Relaxed surfaces of La2GeSi3 (Imm2)

Miller indices refer to the conventional cell with roughly a = 4.3 Å, b = 4.3 Å, c = 14.1 Å. A slab's termination, or an adsorbate's site, needn't be the most stable one. Unless it was free, the lattice is the bulk crystal's, which may come from another functional.

A (001) slab with N added as an adsorbate (4 Ge, 8 La, 1 N and 12 Si atoms), relaxed in RPBE with the first 19 atoms held:
25
Lattice="6.2007 0 0 0.1093 6.1997 0 0 0 29.9399" pbc="T T F"
Ge 0 0 6.558
Si 1.517 1.491 7.808
Si 4.793 4.709 7.808
La 4.62 1.609 8.902
La 1.69 4.591 8.902
Si 1.577 1.55 10.156
Si 4.732 4.65 10.156
Si 3.1 0 11.255
Si 0.055 3.1 11.255
La 0 0 12.499
La 3.155 3.1 12.499
Ge 3.1 0 13.72
Ge 0.055 3.1 13.72
Si 4.678 1.55 14.93
Si 1.632 4.65 14.93
La 1.577 1.55 16.117
La 4.732 4.65 16.117
Si 4.678 1.55 17.306
Si 1.632 4.65 17.306
Si 3.027 2.974 18.452
Si 6.103 5.996 18.47
La 2.783 0.013 19.756
La 0.062 2.783 19.756
N 0.459 0.451 19.93
Ge 3.171 3.116 20.823

A (001) slab with N added as an adsorbate (4 Ge, 8 La, 1 N and 12 Si atoms), relaxed in RPBE with the first 19 atoms held:
25
Lattice="6.2007 0 0 0.1093 6.1997 0 0 0 29.9399" pbc="T T F"
Ge 0 0 6.558
Si 1.517 1.491 7.808
Si 4.793 4.709 7.808
La 4.62 1.609 8.902
La 1.69 4.591 8.902
Si 1.577 1.55 10.156
Si 4.732 4.65 10.156
Si 3.1 0 11.255
Si 0.055 3.1 11.255
La 0 0 12.499
La 3.155 3.1 12.499
Ge 3.1 0 13.72
Ge 0.055 3.1 13.72
Si 4.678 1.55 14.93
Si 1.632 4.65 14.93
La 1.577 1.55 16.117
La 4.732 4.65 16.117
Si 4.678 1.55 17.306
Si 1.632 4.65 17.306
Si 0.005 0.001 18.345
Si 3.179 3.082 18.456
La 0.101 2.7 19.8
La 3.615 6.15 19.803
N 5.837 0.374 20.014
Ge 3.189 3.075 20.838

A (001) slab (4 Ge, 8 La and 12 Si atoms), relaxed in RPBE with the first 19 atoms held:
24
Lattice="6.2007 0 0 0.1093 6.1997 0 0 0 29.9399" pbc="T T F"
Ge 0 0 6.558
Si 1.517 1.491 7.808
Si 4.793 4.709 7.808
La 4.62 1.609 8.902
La 1.69 4.591 8.902
Si 1.577 1.55 10.156
Si 4.732 4.65 10.156
Si 3.1 0 11.255
Si 0.055 3.1 11.255
La 0 0 12.499
La 3.155 3.1 12.499
Ge 3.1 0 13.72
Ge 0.055 3.1 13.72
Si 4.678 1.55 14.93
Si 1.632 4.65 14.93
La 1.577 1.55 16.117
La 4.732 4.65 16.117
Si 4.678 1.55 17.306
Si 1.632 4.65 17.306
Si 3.149 3.094 18.396
Si 6.307 6.197 18.535
La 6.25 3.097 19.559
La 3.207 6.195 19.559
Ge 3.149 3.094 20.777
